Relaxed crystal structures

KFeSiO4 (P63), relaxed in r2SCAN+U:
{"group": "P6_3", "cell": {"a": 5.246, "c": 9.024}, "sites": [["K", "2a", 0, 0, 0.25], ["Fe", "2b", "1/3", "2/3", 0.0548], ["Si", "2b", "1/3", "2/3", 0.44], ["O", "2b", "1/3", "2/3", 0.2603], ["O", "6c", 0.6488, 0.6185, 0.9968]]}

RbFeSiO4 (P63), relaxed in r2SCAN+U:
{"group": "P6_3", "cell": {"a": 5.35, "c": 9.085}, "sites": [["Rb", "2a", 0, 0, 0.25], ["Fe", "2b", "1/3", "2/3", 0.0572], ["Si", "2b", "1/3", "2/3", 0.441], ["O", "2b", "1/3", "2/3", 0.2622], ["O", "6c", 0.6311, 0.6025, 0.998]]}

FePO4 (Cc), relaxed in r2SCAN+U:
{"group": "Cc", "cell": {"a": 5.203, "b": 8.911, "c": 8.608, "beta": 92.72}, "sites": [["Fe", "4a", 0.979, 0.2856, 0.069], ["P", "4a", 0.472, 0.1219, 0.9422], ["O", "4a", 0.316, 0.2173, 0.0529], ["O", "4a", 0.8954, 0.4562, 0.9509], ["O", "4a", 0.7587, 0.1352, 0.9907], ["O", "4a", 0.9177, 0.3223, 0.2761]]}

CsFeSiO4 (P63), relaxed in r2SCAN+U:
{"group": "P6_3", "cell": {"a": 5.523, "c": 9.123}, "sites": [["Cs", "2a", 0, 0, 0.25], ["Fe", "2b", "1/3", "2/3", 0.0584], ["Si", "2b", "1/3", "2/3", 0.4414], ["O", "2b", "1/3", "2/3", 0.2631], ["O", "6c", 0.5992, 0.5727, 0.9984]]}

BaFeBO4 (P63), relaxed in r2SCAN+U:
{"group": "P6_3", "cell": {"a": 5.012, "c": 8.627}, "sites": [["Ba", "2a", 0, 0, 0.255], ["Fe", "2b", "1/3", "2/3", 0.0467], ["B", "2b", "1/3", "2/3", 0.438], ["O", "2b", "1/3", "2/3", 0.2638], ["O", "6c", 0.6638, 0.6118, -0.0087]]}

RbFeSiO4 (Cm), relaxed in r2SCAN+U:
{"group": "Cm", "cell": {"a": 9.477, "b": 5.653, "c": 5.399, "beta": 124.51}, "sites": [["Rb", "2a", 0, 0, 0], ["Fe", "2a", 0.2692, 0, 0.7684], ["Si", "2a", 0.5198, 0, 0.5194], ["O", "2a", 0.3522, 0, 0.1735], ["O", "2a", 0.4581, 0, 0.7461], ["O", "4b", 0.1349, 0.2659, 0.5795]]}

CsFeSiO4 (P31c), relaxed in r2SCAN+U:
{"group": "P31c", "cell": {"a": 5.525, "c": 9.121}, "sites": [["Cs", "2a", 0, 0, 0], ["Fe", "2b", "1/3", "2/3", 0.1914], ["Si", "2b", "1/3", "2/3", 0.8084], ["O", "2b", "1/3", "2/3", 0.9868], ["O", "6c", 0.0263, 0.4279, 0.7515]]}

CsFeGeO4 (P63), relaxed in r2SCAN+U:
{"group": "P6_3", "cell": {"a": 5.584, "c": 9.421}, "sites": [["Cs", "2a", 0, 0, 0.25], ["Fe", "2b", "1/3", "2/3", 0.0601], ["Ge", "2b", "1/3", "2/3", 0.4435], ["O", "2b", "1/3", "2/3", 0.2579], ["O", "6c", 0.6173, 0.6033, 1.0011]]}
